Relaxed structures: amorphous SiO2/HfO2 with an oxide layer of 75% Gd and 25% Nd

Each slab has the added oxide between SiO2 below and HfO2 above. Learned potentials melted, quenched and relaxed it. DFT then relaxed only its middle, for up to 12 steps.

A slab (Gd6Hf24Nd2O108Si24), relaxed in r2SCAN:
164
Lattice="10.5 0 0 0 10.5 0 0 0 29" pbc="T T F"
O 7.487 4.775 5.003
O 4.785 4.361 5.112
O 6.222 2.207 5.275
O 9.976 4.324 5.437
O 2.153 3.563 5.472
O 9.567 6.902 5.468
Si 6.265 3.812 5.561
O 1.538 8.068 5.688
O 0.274 1.742 5.762
Si 8.825 5.439 5.766
O 6.051 10.086 5.835
O 8.296 1.01 5.929
O 9.984 9.557 5.857
Si 0.625 3.317 6.007
Si 3.409 4.463 5.995
O 2.889 5.972 6.017
O 4.306 8.141 6.092
Si 10.488 8.053 6.206
Si 9.77 0.587 6.35
Si 6.728 1.001 6.259
Si 2.859 7.511 6.457
Si 5.507 8.925 6.838
O 6.395 3.799 7.182
O 8.242 5.737 7.253
O 6.797 7.999 7.276
O 3.838 4.085 7.529
O 0.604 3.731 7.561
O 6.477 1.127 7.887
O 0.049 7.833 7.858
O 9.853 0.628 7.957
O 2.609 7.785 8.041
Si 7.15 6.618 8.07
Si 5.287 4.387 8.191
O 4.895 9.647 8.157
O 5.663 5.964 8.258
Si 1.207 8.135 8.905
Si 5.937 0.094 9.004
Si 0.956 3.454 9.136
O 1.334 9.726 9.225
Si 0.31 0.495 9.25
O 1.155 1.855 9.394
O 8.052 6.963 9.389
O 7.246 9.881 9.66
O 4.961 3.979 9.75
O 2.265 4.195 9.763
O 10.143 3.998 9.888
O 5.103 0.826 10.133
O 0.391 7.375 10.15
O 9.755 0.267 10.438
Si 9.246 7.147 10.503
Si 3.589 3.931 10.686
Si 8.382 10.005 10.822
O 3.475 2.435 11.296
O 8.781 8.506 11.303
O 8.227 3.227 11.443
Si 9.535 4.232 11.369
O 9.137 5.828 11.445
Si 4.648 1.371 11.57
O 7.794 0.484 11.97
O 3.57 4.894 11.999
Si 7.56 2.069 12.327
O 5.92 2.173 12.276
O 4.256 0.264 12.623
O 0.018 3.888 12.561
O 5.99 5.117 13.187
O 4.244 7.125 13.189
Si 4.454 5.547 13.278
Gd 3.397 8.992 13.662
O 7.886 2.157 13.903
O 1.382 7.1 13.932
Nd 1.192 4.77 14.208
O 1.774 0.244 14.447
Gd 5.76 1.18 14.595
O 3.777 4.948 14.729
O 5.118 9.586 14.827
O 3.793 2.261 14.912
Gd 7.285 5.167 14.869
Si 2.322 1.612 15.169
O 1.13 2.693 15.196
O 9.5 4.796 15.521
Si 1.417 7.423 15.484
Nd 9.13 2.515 15.778
O 6.258 3.418 15.765
O 2.603 8.487 15.821
O 0.078 8.212 16.074
O 6.589 6.576 16.269
Hf 1.107 9.973 16.316
O 6.819 0.517 16.436
Hf 4.388 3.721 16.386
O 1.51 6.115 16.429
Gd 6.05 8.781 16.521
O 2.628 0.905 16.622
O 10.179 0.749 16.765
Gd 9.904 6.35 17.563
O 2.838 3.884 17.737
O 4.846 2.212 17.938
O 5.112 4.914 17.997
O 8.015 7.779 17.988
O 8.359 2.342 18.083
O 4.92 7.551 18.126
Gd 3.031 6.126 18.221
O 1.565 9.794 18.223
O 4.915 10.143 18.23
O 8.281 5.081 18.341
Hf 6.603 0.972 18.417
Hf 6.606 6.33 18.451
Hf 3.19 0.996 18.599
O 8.358 10.368 18.554
O 1.336 1.86 18.664
Hf 9.968 1.169 18.78
O 0.817 5.309 18.964
O 10.141 7.782 19.537
Hf 1.579 3.622 19.645
Hf 4.827 3.667 19.689
Hf 8.141 3.656 19.702
Hf 8.308 8.805 19.736
O 2.948 7.724 19.8
Hf 4.809 8.807 19.788
O 6.53 2.47 19.868
Hf 1.305 8.81 19.901
O 10.025 2.936 19.961
O 3.318 2.402 20.061
O 6.582 7.687 20.055
O 3.237 4.973 20.21
O 6.536 5.016 20.211
O 3.158 10.239 20.242
O 6.513 10.243 20.205
O 10.23 10.328 20.287
O 1.381 3.895 21.87
O 4.883 3.892 21.869
O 8.378 3.894 21.868
O 1.385 9.145 21.875
O 4.878 9.143 21.868
O 8.38 9.143 21.871
O 1.38 1.173 22.067
O 4.878 1.171 22.067
O 8.38 1.17 22.065
O 1.381 6.423 22.065
O 4.881 6.42 22.063
O 8.381 6.422 22.065
Hf 3.129 0.058 22.356
Hf 6.628 0.058 22.353
Hf 10.13 0.06 22.355
Hf 3.13 5.308 22.351
Hf 6.63 5.308 22.352
Hf 10.13 5.31 22.352
Hf 1.38 2.646 23.455
Hf 4.88 2.646 23.456
Hf 8.379 2.646 23.453
Hf 1.382 7.894 23.457
Hf 4.881 7.895 23.453
Hf 8.381 7.895 23.456
O 3.131 3.941 23.827
O 6.63 3.942 23.829
O 10.127 3.942 23.826
O 3.134 9.19 23.833
O 6.628 9.192 23.828
O 10.129 9.191 23.831
O 3.128 1.499 23.882
O 6.63 1.5 23.877
O 10.129 1.501 23.88
O 3.132 6.747 23.878
O 6.631 6.749 23.877
O 10.131 6.749 23.879

A slab (Gd6Hf24Nd2O108Si24), relaxed in r2SCAN:
164
Lattice="10.5 0 0 0 10.5 0 0 0 29" pbc="T T F"
O 8.751 1.072 5.054
O 0.899 1.515 5.17
O 9.747 3.645 5.261
O 7.981 8.925 5.331
O 6.188 0.344 5.531
O 9.071 6.394 5.538
O 3.649 1.097 5.585
Si 9.928 2.061 5.641
Si 7.746 10.481 5.771
O 7.373 4.471 5.91
Si 8.949 4.845 6.043
Si 2.13 1.106 6.169
Si 8.864 7.868 6.213
O 10.311 8.581 6.292
Si 5.07 1.144 6.384
O 5.533 2.681 6.55
O 1.906 10.106 6.746
Si 6.373 3.944 7.061
O 9.815 1.931 7.27
O 2.064 2.247 7.302
O 8.029 0.079 7.377
O 5.334 5.141 7.401
Si 0.784 9.171 7.429
O 9.45 4.824 7.6
O 8.181 7.773 7.698
O 4.922 0.519 7.884
O 1.421 7.861 8.114
Si 9.256 0.728 8.209
O 7.304 3.575 8.354
O 10.433 10.126 8.441
O 3.167 4.187 8.551
Si 4.35 5.271 8.67
O 3.718 6.763 8.749
Si 2.384 2.801 8.766
Si 8.462 4.575 8.89
O 3.265 9.385 8.856
Si 2.694 7.91 9.123
Si 4.064 0.218 9.206
Si 7.991 7.546 9.256
O 3.267 1.612 9.545
O 7.796 5.947 9.452
O 8.814 1.14 9.675
O 1.132 3.125 9.714
O 6.793 8.501 9.78
O 9.161 3.866 10.137
O 5.09 5.176 10.142
O 9.289 7.992 10.085
O 4.909 10.239 10.542
O 2.347 7.755 10.689
Si 0.065 3.471 10.876
Si 5.805 8.908 10.995
O 1.854 10.314 11.209
Si 9.073 1.026 11.263
O 4.964 7.603 11.345
Si 4.968 5.942 11.628
O 10.284 2.056 11.689
Si 9.382 8.378 11.659
Si 1.742 8.832 11.748
O 9.243 10.01 11.773
O 7.779 1.717 11.898
O 0.301 4.702 11.867
O 0.393 7.996 12.116
O 3.561 5.639 12.323
O 6.559 9.497 12.303
O 5.198 2.128 12.393
Nd 3.38 0.878 12.597
O 8.557 7.418 12.627
O 6.2 5.684 12.671
Si 6.652 2.036 12.99
Gd 8.392 5.068 13.069
Gd 1.645 5.761 13.318
O 2.315 8.883 13.305
O 7.088 3.292 13.917
Si 6.214 9.779 13.899
O 4.623 9.989 14.105
O 6.797 0.84 14.208
O 2.015 0.798 14.399
O 10.407 3.978 14.523
Si 1.52 9.737 14.527
O 10.409 9.914 14.463
O 6.884 8.673 14.823
O 2.618 4.705 14.944
O 8.159 5.956 14.911
Nd 9.168 8.031 15.037
Gd 6.012 6.326 15.081
O 0.595 6.683 15.216
Gd 10.487 1.849 15.276
O 4.529 1.914 15.811
Hf 6.461 2.521 15.837
O 2.078 9.129 15.9
O 8.453 2.409 16.099
O 5.552 4.289 16.103
Hf 0.621 4.893 16.185
O 4.419 7.321 16.244
O 1.678 2.797 16.324
Hf 3.564 3.668 16.342
Gd 4.023 10.157 16.396
O 6.872 6.931 17.318
O 2.215 5.463 17.44
O 9.778 8.757 17.416
O 9.974 6.133 17.641
Gd 1.389 7.703 17.579
O 10.324 3.614 17.684
O 2.741 0.756 17.843
O 10.227 1.065 17.817
O 6.689 1.643 17.77
O 5.741 9.438 17.922
Hf 5.039 7.501 18.041
Hf 8.615 2.373 18.157
O 3.36 3.376 18.336
Hf 8.464 7.442 18.311
O 3.368 8.646 18.325
Hf 1.478 2.328 18.361
Hf 6.518 0.164 19.285
O 8.093 9.161 19.327
Hf 9.951 10.136 19.297
O 8.415 3.821 19.374
Hf 10.03 4.937 19.43
Hf 2.817 5.048 19.433
O 1.076 9.038 19.386
O 4.455 6.286 19.544
Hf 2.82 10.164 19.496
O 8.367 1.095 19.778
O 1.226 3.729 19.778
O 1.278 6.308 19.816
O 4.691 0.658 19.884
O 1.225 0.996 19.913
O 8.591 6.412 19.911
O 3.003 5.07 21.517
O 6.504 5.071 21.515
O 10.011 5.078 21.52
O 3.004 10.322 21.513
O 6.508 10.321 21.514
O 10.003 10.327 21.515
O 3.006 2.348 21.71
O 6.507 2.348 21.709
O 10.006 2.355 21.706
O 3.006 7.597 21.712
O 6.507 7.597 21.71
O 10.008 7.603 21.709
Hf 1.254 1.237 21.995
Hf 4.755 1.235 21.997
Hf 8.258 1.235 21.999
Hf 1.256 6.485 22.004
Hf 4.756 6.484 22.001
Hf 8.258 6.486 22
Hf 3.005 3.819 23.101
Hf 6.507 3.819 23.099
Hf 10.007 3.821 23.101
Hf 3.007 9.071 23.098
Hf 6.508 9.07 23.098
Hf 10.007 9.073 23.099
O 1.254 2.671 23.525
O 4.756 2.671 23.523
O 8.258 2.672 23.527
O 1.256 5.114 23.48
O 4.754 5.112 23.473
O 8.253 5.113 23.471
O 1.256 7.925 23.528
O 4.757 7.922 23.524
O 8.258 7.922 23.526
O 1.254 10.365 23.468
O 4.756 10.363 23.47
O 8.254 10.364 23.474

A slab (Gd6Hf24Nd2O108Si24), relaxed in r2SCAN:
164
Lattice="10.5 0 0 0 10.5 0 0 0 30" pbc="T T F"
O 8.5 3.417 5.216
O 6.526 1.433 5.735
Si 7.221 2.867 6.136
O 3.839 0.305 6.304
O 5.876 3.805 6.349
Si 9.366 3.855 6.606
Si 5.399 0.698 6.701
O 0.466 3.497 6.826
O 9.153 5.465 6.758
O 6.089 9.77 6.969
O 1.533 9.385 7.155
O 3.312 3.668 7.449
Si 2.679 0.043 7.452
O 8.234 2.994 7.488
O 7.688 7.738 7.546
O 1.906 1.447 7.684
Si 4.943 3.433 7.659
Si 1.785 3.06 7.751
O 5.182 1.82 7.891
Si 8.811 6.591 7.879
O 10.291 7.312 8.071
Si 6.584 8.789 8.136
Si 1.046 8.331 8.334
O 5.672 4.279 8.839
O 2.461 7.602 8.778
O 5.242 8.067 8.759
O 3.459 9.999 8.798
O 8.081 5.749 9.076
O 1.367 3.552 9.247
O 7.314 9.8 9.185
Si 3.756 8.474 9.33
O 0.505 9.265 9.548
Si 6.927 4.83 9.791
O 3.271 4.928 10.578
Si 1.937 4.002 10.702
O 7.76 3.796 10.77
O 5.909 5.609 10.812
Si 7.514 9.735 10.792
O 3.784 8.508 10.92
O 8.87 8.948 11.13
Si 0 8.969 11.058
O 0.387 7.405 11.338
O 2.349 2.595 11.446
O 4.883 3.086 11.383
Si 4.67 4.752 11.417
O 7.618 0.695 11.501
O 6.192 9.065 11.456
O 3.979 0.436 11.594
O 0.939 4.856 11.718
Si 3.817 2.016 11.986
Si 4.684 9.458 11.95
O 0.68 9.987 12.077
Si 7.924 3.8 12.41
Si 0.738 6.328 12.449
O 9.439 3.281 12.93
O 4.517 5.185 12.949
Si 7.065 1.032 12.981
O 7.613 5.201 13.05
O 6.993 2.628 13.093
O 2.18 6.637 13.152
O 4.163 8.688 13.299
O 5.754 0.201 13.416
Gd 1.763 0.335 13.645
O 3.6 2.033 13.584
O 10.149 6.423 13.676
Si 3.059 7.715 14.014
O 8.055 0.49 14.204
O 1.164 2.452 14.314
Si 10.212 3.142 14.317
Gd 3.138 4.122 14.34
Nd 6.198 5.945 14.618
O 2.114 8.838 14.705
O 10.46 10.33 14.975
O 3.809 6.774 15.087
O 0.084 4.474 15.193
Si 9.834 5.959 15.221
Si 9.165 0.649 15.376
O 5.128 4.025 15.367
O 9.431 2.268 15.505
O 6.114 8.143 15.642
Gd 6.17 10.27 15.634
O 8.319 5.733 15.759
O 0.037 6.8 16.402
O 2.754 3.994 16.501
Gd 0.92 8.934 16.611
O 8.447 0.163 16.756
Hf 4.447 7.797 16.86
O 4.524 9.838 16.938
Gd 1.058 2.671 16.961
O 1.38 0.54 17.199
Hf 4.673 3.78 17.226
O 5.374 1.854 17.302
O 5.268 5.913 17.292
O 2.504 7.632 17.416
Nd 8.529 5.494 18.168
O 0.034 4.153 18.419
Gd 1.573 5.899 18.509
O 2.654 2.306 18.611
Hf 5.008 0.46 18.691
O 6.477 4.203 18.71
O 6.75 9.828 18.709
O 10.466 9.509 18.79
Hf 8.654 0.158 18.882
O 3.599 4.774 18.942
O 4.788 7.924 18.876
O 10.152 1.629 19.062
O 3.255 10.114 19.156
Hf 1.518 0.606 19.272
O 10.03 6.756 19.294
Hf 5.321 5.925 19.426
O 7.181 6.809 19.478
O 7.674 1.549 19.827
O 4.924 2.058 20.059
O 1.876 7.317 20.197
Hf 3.229 3.247 20.336
Hf 10.451 3.279 20.325
Hf 6.707 3.117 20.4
Hf 0.046 8.269 20.394
Hf 3.453 8.508 20.416
Hf 6.595 8.505 20.361
O 8.582 9.389 20.63
O 8.589 4.159 20.69
O 1.516 4.541 20.737
O 1.556 1.999 20.788
O 5.123 9.855 20.846
O 5.106 4.47 20.926
O 1.512 9.729 20.897
O 5.029 7.193 21.04
O 3.318 3.32 22.485
O 6.814 3.324 22.488
O 10.32 3.328 22.484
O 3.319 8.572 22.477
O 6.819 8.576 22.481
O 10.319 8.578 22.485
O 3.32 0.599 22.679
O 6.821 0.603 22.674
O 10.32 0.604 22.671
O 3.318 5.846 22.673
O 6.82 5.851 22.675
O 10.318 5.855 22.682
Hf 1.566 4.736 22.967
Hf 5.069 4.731 22.966
Hf 8.569 4.738 22.969
Hf 1.569 9.986 22.963
Hf 5.071 9.986 22.963
Hf 8.57 9.987 22.963
Hf 3.319 2.069 24.07
Hf 6.82 2.069 24.069
Hf 10.321 2.071 24.065
Hf 3.32 7.32 24.06
Hf 6.82 7.322 24.064
Hf 10.32 7.325 24.07
O 1.565 3.363 24.442
O 5.065 3.364 24.445
O 8.571 3.363 24.439
O 1.571 8.615 24.436
O 5.068 8.614 24.435
O 8.569 8.617 24.437
O 1.568 0.921 24.492
O 5.072 0.922 24.491
O 8.57 0.921 24.491
O 1.571 6.174 24.493
O 5.069 6.173 24.487
O 8.567 6.175 24.498

A slab (Gd6Hf24Nd2O108Si24), relaxed in r2SCAN:
164
Lattice="10.5 0 0 0 10.5 0 0 0 29" pbc="T T F"
O 1.021 2.878 5.435
O 8.848 3.365 5.415
O 9.662 0.844 5.566
O 3.728 3.622 5.601
O 1.872 5.429 5.622
O 8.555 5.945 5.645
O 8.934 8.699 5.563
O 5.6 1.878 5.903
O 6.349 4.383 5.897
Si 10.038 2.383 5.955
Si 2.183 3.877 6.031
Si 7.954 4.515 6.161
O 3.03 7.819 6.249
Si 5.149 3.364 6.349
Si 8.817 10.15 6.298
Si 9.135 7.288 6.364
O 4.617 9.996 6.418
O 7.244 10.468 6.414
O 0.26 7.228 6.542
Si 1.817 6.752 6.577
Si 5.798 0.552 6.794
Si 4.233 8.568 7.084
O 5.679 7.827 7.279
O 10.024 2.492 7.583
O 2.139 3.711 7.652
O 8.223 7.359 7.723
O 8.171 4.303 7.777
O 9.385 9.998 7.799
O 4.959 3.397 7.977
O 2.187 6.271 8.089
O 5.723 0.973 8.376
Si 6.803 7.678 8.448
Si 9.48 3.697 8.525
O 0.044 4.913 8.628
O 3.749 8.803 8.598
O 1.15 9.013 8.596
Si 1.66 4.864 8.684
Si 5.27 2.343 9.142
Si 10.202 9.527 9.08
O 6.408 6.369 9.372
O 6.826 8.936 9.506
Si 2.47 9.056 9.499
O 9.605 8.305 9.886
O 10.342 0.387 9.972
O 3.926 2.228 10.004
O 9.279 2.989 9.96
O 7.837 0.797 10.114
O 2.678 10.49 10.124
O 6.394 2.887 10.175
O 2.054 4.79 10.268
Si 9.275 1.461 10.521
O 2.407 7.969 10.7
Si 7.109 9.99 10.699
Si 2.796 1.413 10.806
Si 6.037 6.256 10.966
O 1.432 2.13 11.095
O 4.976 7.453 11.214
O 5.418 4.806 11.516
O 5.762 10.42 11.538
Gd 9.225 7.151 11.586
Si 6.35 3.474 11.681
O 7.319 6.451 11.849
Si 3.517 7.603 11.823
O 8.207 9.438 11.807
Si 1.825 5.133 11.859
O 9.301 1.511 12.165
O 0.544 6.069 12.199
O 3.456 1.099 12.317
O 3.085 6.12 12.358
O 7.729 3.701 12.481
Si 5.007 0.805 12.694
O 5.775 2.278 12.726
O 2.035 3.976 12.965
O 3.339 8.618 13.047
Si 9.257 9.857 13.031
O 0.357 10.136 13.05
Gd 1.089 1.902 13.259
O 9.371 8.275 13.618
Hf 8.169 2.223 13.771
Gd 1.111 7.887 13.952
O 5.124 0.194 14.191
O 8.375 0.155 14.164
Nd 3.739 4.971 14.483
O 4.948 7.024 14.533
O 9.795 2.518 14.825
Hf 4.231 8.837 14.931
O 2.303 1.827 15.055
O 2.201 6.365 15.164
O 2.262 9.217 15.273
O 7.206 2.145 15.56
O 5.75 4.856 15.59
O 6.282 8.985 15.788
O 7.928 6.817 15.861
Gd 8.819 8.852 15.851
O 0.155 7.605 16.1
Hf 2.206 0.449 16.346
Hf 6.023 0.503 16.284
Hf 6.007 6.898 16.303
O 0.172 0.3 16.732
O 4.14 10.22 16.679
Hf 9.295 1.877 16.753
O 4.013 7.695 16.815
O 5.042 2.19 16.898
Hf 6.465 3.701 16.993
Hf 1.935 7.103 17.025
O 7.969 0.204 17.079
O 8.461 3.794 17.184
O 3.342 5.126 17.487
Gd 9.139 6.046 17.473
O 6.326 5.635 17.929
O 2.532 1.697 17.974
O 0.748 5.768 17.982
O 8.737 8.152 18.143
O 2.029 8.947 18.064
O 10.427 2.389 18.262
Gd 1.651 3.8 18.372
O 6.009 8.17 18.398
O 5.853 0.3 18.498
Hf 4.139 8.894 18.603
Hf 7.487 9.517 18.797
Hf 4.463 1.825 18.873
O 5.784 3.448 18.914
Hf 4.638 5.285 19.024
Nd 0.711 0.184 19.177
O 3.692 7.077 19.526
O 3.494 0.091 19.631
O 8.908 0.108 19.628
O 3.441 3.621 19.634
O 4.913 1.871 21.199
O 10.16 1.868 21.179
O 4.911 5.37 21.198
O 10.161 5.363 21.183
O 4.913 8.865 21.197
O 10.161 8.869 21.181
O 2.385 1.867 21.386
O 7.632 1.864 21.383
O 2.386 5.364 21.389
O 7.631 5.366 21.376
O 2.387 8.869 21.388
O 7.632 8.864 21.373
Hf 3.501 0.118 21.68
Hf 8.749 0.115 21.66
Hf 3.503 3.615 21.684
Hf 8.749 3.616 21.661
Hf 3.504 7.117 21.681
Hf 8.751 7.115 21.661
Hf 0.908 1.865 22.769
Hf 6.168 1.863 22.78
Hf 0.912 5.362 22.771
Hf 6.168 5.365 22.777
Hf 0.912 8.866 22.768
Hf 6.17 8.862 22.776
O 10.116 0.121 23.134
O 10.118 3.615 23.136
O 10.119 7.116 23.135
O 2.058 0.116 23.201
O 4.872 0.118 23.152
O 7.316 0.109 23.194
O 2.06 3.613 23.205
O 4.874 3.619 23.157
O 7.316 3.616 23.194
O 2.059 7.115 23.198
O 4.872 7.117 23.157
O 7.317 7.115 23.192

A slab (Gd6Hf24Nd2O108Si24), relaxed in r2SCAN:
164
Lattice="10.5 0 0 0 10.5 0 0 0 29" pbc="T T F"
O 0.058 4.29 5.099
O 0.013 8.662 5.091
O 9.067 2.102 5.208
O 8.322 10.027 5.17
O 1.52 6.485 5.342
O 8.272 7.332 5.365
O 2.578 8.879 5.431
O 6.614 1.457 5.489
O 2.605 4.09 5.464
O 8.034 4.657 5.561
Si 9.034 8.709 5.741
Si 8.101 0.973 5.844
Si 9.26 3.594 5.768
Si 1.323 4.971 5.839
Si 1.286 8.006 5.819
O 4.25 2.17 5.948
O 4.821 10.1 5.854
O 4.728 7.453 5.985
Si 5.319 1.043 6.344
O 4.949 4.838 6.287
Si 3.943 8.838 6.281
Si 3.852 3.66 6.377
Si 8.076 6.075 6.368
Si 5.199 6.271 6.991
O 6.773 6.34 7.252
O 9.481 3.463 7.385
O 9.29 6.03 7.45
O 1.049 8.034 7.432
O 9.126 8.83 7.365
O 8.233 0.871 7.467
O 1.112 4.947 7.467
O 5.707 0.946 7.935
O 3.523 3.583 7.937
O 3.565 8.89 7.86
Si 10.117 4.784 8.089
O 4.507 6.543 8.439
Si 10.39 8.672 8.368
Si 7.152 0.854 8.686
O 1.491 1.993 8.713
O 0.191 10.191 8.813
Si 4.065 7.961 9.113
Si 2.962 2.639 9.158
O 7.6 2.318 9.429
Si 0.702 0.959 9.634
O 9.782 4.317 9.601
O 3.873 1.445 9.708
O 10.075 7.774 9.655
O 5.503 8.518 9.661
O 7.233 10.337 9.922
Si 8.889 3.01 10.14
O 3.044 7.974 10.338
O 9.937 1.752 10.405
O 2.586 3.594 10.441
Si 6.59 9.054 10.687
O 1.568 0.461 10.891
O 7.818 8.093 11.048
Si 9.431 7.858 11.156
O 8.384 3.741 11.528
Gd 3.671 0.355 11.554
O 9.651 6.31 11.659
Si 2.745 3.332 12.047
O 10.228 8.879 12.08
O 5.726 9.472 12.058
Gd 2.311 7.07 12.242
O 3.956 2.329 12.408
Si 8.907 5.092 12.386
Gd 0.152 0.598 12.649
O 2.698 4.87 12.64
O 1.395 2.763 12.844
O 7.53 5.474 13.138
O 3.995 7.758 13.303
O 2.263 10.266 13.446
O 9.798 4.381 13.516
Si 5.338 8.622 13.492
O 8.731 1.245 13.596
O 6.566 7.626 13.746
Gd 7.624 3.178 14.032
O 1.15 6.401 13.992
Hf 1.256 4.437 14.166
Si 7.038 6.311 14.623
O 5 9.688 14.661
O 0.193 0.094 14.856
Si 1.757 10.142 14.985
O 6.43 4.848 15.192
O 2.854 3.924 15.329
O 8.429 6.508 15.438
Hf 8.869 0.811 15.543
O 6.868 1.624 15.479
O 9.131 2.945 15.649
Gd 10.453 7.128 15.688
O 1.797 8.659 15.659
O 8.294 9.446 15.893
Gd 4.903 0.984 15.993
O 2.507 0.648 16.059
O 0.638 4.924 16.228
O 6.083 7.181 16.176
Nd 3.924 7.939 16.504
Hf 2.517 4.455 17.113
Hf 7.129 8.699 17.245
O 10.277 1.093 17.321
Hf 9.88 3.359 17.376
Nd 6.71 5.16 17.449
O 5.355 9.767 17.395
O 4.355 5.28 17.632
O 3.963 2.422 17.651
O 2.315 6.632 17.821
O 10.197 7.659 17.824
O 1.322 3.034 17.938
Hf 1.757 1.019 17.999
O 8.428 2.404 18.334
O 9.101 4.954 18.335
O 2.845 9.585 18.253
O 7.513 7.124 18.47
O 7.863 9.99 18.592
Hf 1.28 8.315 18.822
O 4.878 7.736 18.962
Hf 9.102 0.775 19.216
Hf 3.821 6.089 19.441
Hf 9.183 6.629 19.374
O 0.596 10.395 19.369
Hf 4.293 2.611 19.537
Hf 4.509 9.64 19.48
O 5.832 4.168 19.671
O 5.439 0.902 19.812
O 2.662 1.459 19.788
O 2.881 4.279 19.912
O 2.463 7.322 20.236
O 0.019 7.82 20.235
O 8.201 1.709 20.852
O 0.25 2.319 21.024
O 10.404 5.468 21.068
O 3.213 9.849 21.053
O 8.2 6.67 21.225
O 4.783 5.884 21.341
O 8.372 9.5 21.281
O 5.688 9.258 21.422
Hf 1.576 0.707 21.622
Hf 1.291 4.053 21.587
Hf 6.275 4.365 21.608
Hf 6.717 0.604 21.69
O 5.58 2.443 21.763
Hf 1.183 7.314 21.844
O 0.725 9.283 21.959
O 2.604 2.603 22.114
Hf 6.854 7.787 22.37
Hf 9.274 2.289 22.532
O 2.219 5.509 22.593
O 7.908 3.784 22.654
Hf 9.063 5.596 22.75
Hf 4.062 9.424 22.825
Hf 9.447 9.567 22.991
O 0.095 0.839 23.143
O 6.785 5.86 23.056
O 2.766 7.837 23.051
O 8.097 0.745 23.198
Hf 4.19 2.194 23.195
O 10.371 3.977 23.175
Hf 4.073 6.097 23.156
O 10.146 7.256 23.236
O 5.381 0.504 23.316
O 2.868 0.486 23.355
O 5.151 7.81 23.589
O 4.52 4.144 23.67
O 7.913 8.545 23.763

A slab (Gd6Hf24Nd2O108Si24), relaxed in r2SCAN:
164
Lattice="10.5 0 0 0 10.5 0 0 0 29" pbc="T T F"
O 4.976 3.59 5.148
O 7.311 4.863 5.199
O 5.118 6.359 5.208
O 5.819 0.955 5.349
O 6.064 8.851 5.26
O 8.28 0.032 5.481
O 0.345 1.408 5.527
O 8.697 2.614 5.454
O 3.318 1.573 5.626
Si 5.746 4.946 5.664
Si 4.845 2.131 5.9
Si 5.002 7.804 5.938
O 3.46 8.271 5.863
Si 6.719 10.214 5.885
Si 9.296 1.217 6.03
Si 8.514 4.124 6.012
O 9.864 5.05 5.957
Si 1.825 1.175 6.204
O 1.703 10.051 6.21
O 1.164 7.209 6.415
Si 2.095 8.552 6.69
Si 0.31 5.913 6.989
O 5.679 4.941 7.297
O 5.481 2.404 7.41
O 1.847 2.175 7.492
O 7.958 3.794 7.508
O 5.318 7.782 7.538
O 6.62 9.999 7.522
O 9.252 0.925 7.66
O 1.253 4.799 7.721
Si 6.4 3.652 7.981
O 9.771 6.56 8.014
O 2.117 8.838 8.288
Si 1.799 3.466 8.471
Si 5.643 9.071 8.471
O 8.858 8.914 8.689
O 4.357 10.012 8.789
Si 8.904 0.018 8.989
O 3.053 3.964 9.326
Si 9.573 7.564 9.278
Si 2.864 9.729 9.365
O 0.675 2.858 9.556
O 6.411 3.616 9.596
O 2.272 0.701 9.731
O 6.326 8.357 9.726
O 7.602 0.367 9.945
O 10.16 0.371 9.966
O 0.386 8.039 10.113
Si 0.862 1.399 10.2
O 8.647 6.726 10.318
O 2.716 8.941 10.757
Gd 3.393 5.307 11.136
Si 6.15 3.254 11.155
Si 6.748 0.347 11.333
O 5.757 1.655 11.299
Si 5.821 8.125 11.265
O 4.642 7.122 11.422
Si 1.274 8.213 11.495
O 5.509 9.749 11.547
O 1.079 1.546 11.821
O 5.077 4.121 11.906
Si 8.517 7.015 11.906
O 7.558 3.224 12.032
O 1.805 6.776 11.999
O 7.128 7.826 12.188
O 10.119 3.702 12.339
Nd 3.386 0.27 12.406
O 2.341 3.768 12.352
O 9.701 7.931 12.458
O 7.626 0.246 12.686
Si 1.009 2.962 12.662
O 8.385 5.638 12.744
O 1.383 9.261 12.758
Si 8.652 4.079 12.892
O 3.968 9.339 13.924
O 4.54 1.608 14.107
Gd 2.673 7.568 14.057
Gd 7.021 1.722 14.224
O 1.192 2.6 14.228
O 3.59 5.689 14.157
Nd 9.057 9.192 14.3
O 8.455 3.545 14.421
Gd 3.382 3.641 14.469
O 8.931 0.88 15.143
O 10.268 7.445 15.436
Gd 10.136 2.588 15.741
O 7.431 8.414 15.707
Gd 4.225 10.458 15.732
O 0.315 4.81 16.149
O 2.589 8.556 16.145
O 6.286 1.087 16.215
O 2.346 0.985 16.358
Si 10.043 6.204 16.387
O 3.062 3.991 16.681
O 8.597 6.004 17.171
Hf 7.011 8.284 17.516
O 8.518 3.007 17.61
O 5.333 9.473 17.621
O 0.464 6.578 17.787
Hf 1.715 8.289 17.774
Hf 7.201 1.398 17.917
O 0.775 2.811 17.93
O 5.968 3.172 17.91
Hf 1.878 4.764 17.892
O 6.024 6.388 17.909
O 0.334 9.93 17.856
O 7.981 10.027 17.974
Hf 7.244 4.728 18.137
Hf 1.77 0.957 18.163
O 2.94 6.719 18.341
O 2.755 9.607 18.845
O 3.539 1.434 18.982
O 8.45 7.957 19.16
O 3.369 4.491 19.349
Hf 9.504 9.873 19.347
Hf 9.815 2.925 19.382
Hf 4.645 3.008 19.39
Hf 4.596 6.338 19.353
Hf 4.597 10.019 19.369
O 8.651 1.289 19.517
Hf 9.745 6.473 19.46
O 8.561 4.723 19.592
O 5.922 1.141 19.715
O 0.586 4.72 19.792
O 0.587 1.195 19.917
O 5.893 4.737 19.88
O 0.44 8.155 19.883
O 5.426 8.17 19.886
O 4.612 2.936 21.5
O 9.864 2.931 21.499
O 4.615 6.428 21.494
O 9.862 6.433 21.494
O 4.612 9.945 21.492
O 9.861 9.944 21.491
O 1.888 2.934 21.698
O 7.138 2.93 21.688
O 1.885 6.431 21.692
O 7.136 6.426 21.695
O 1.885 9.935 21.688
O 7.135 9.93 21.692
Hf 0.769 1.184 21.983
Hf 6.019 1.181 21.98
Hf 0.771 4.68 21.986
Hf 6.02 4.677 21.985
Hf 0.773 8.184 21.979
Hf 6.025 8.179 21.982
Hf 3.356 2.932 23.086
Hf 8.603 2.928 23.081
Hf 3.357 6.431 23.077
Hf 8.608 6.427 23.08
Hf 3.357 9.935 23.076
Hf 8.608 9.932 23.077
O 4.649 8.184 23.447
O 9.9 8.185 23.448
O 2.204 1.181 23.509
O 4.646 1.184 23.454
O 7.452 1.181 23.506
O 9.895 1.18 23.456
O 2.207 4.685 23.512
O 4.647 4.682 23.458
O 7.455 4.676 23.51
O 9.895 4.683 23.454
O 2.21 8.183 23.5
O 7.461 8.178 23.506
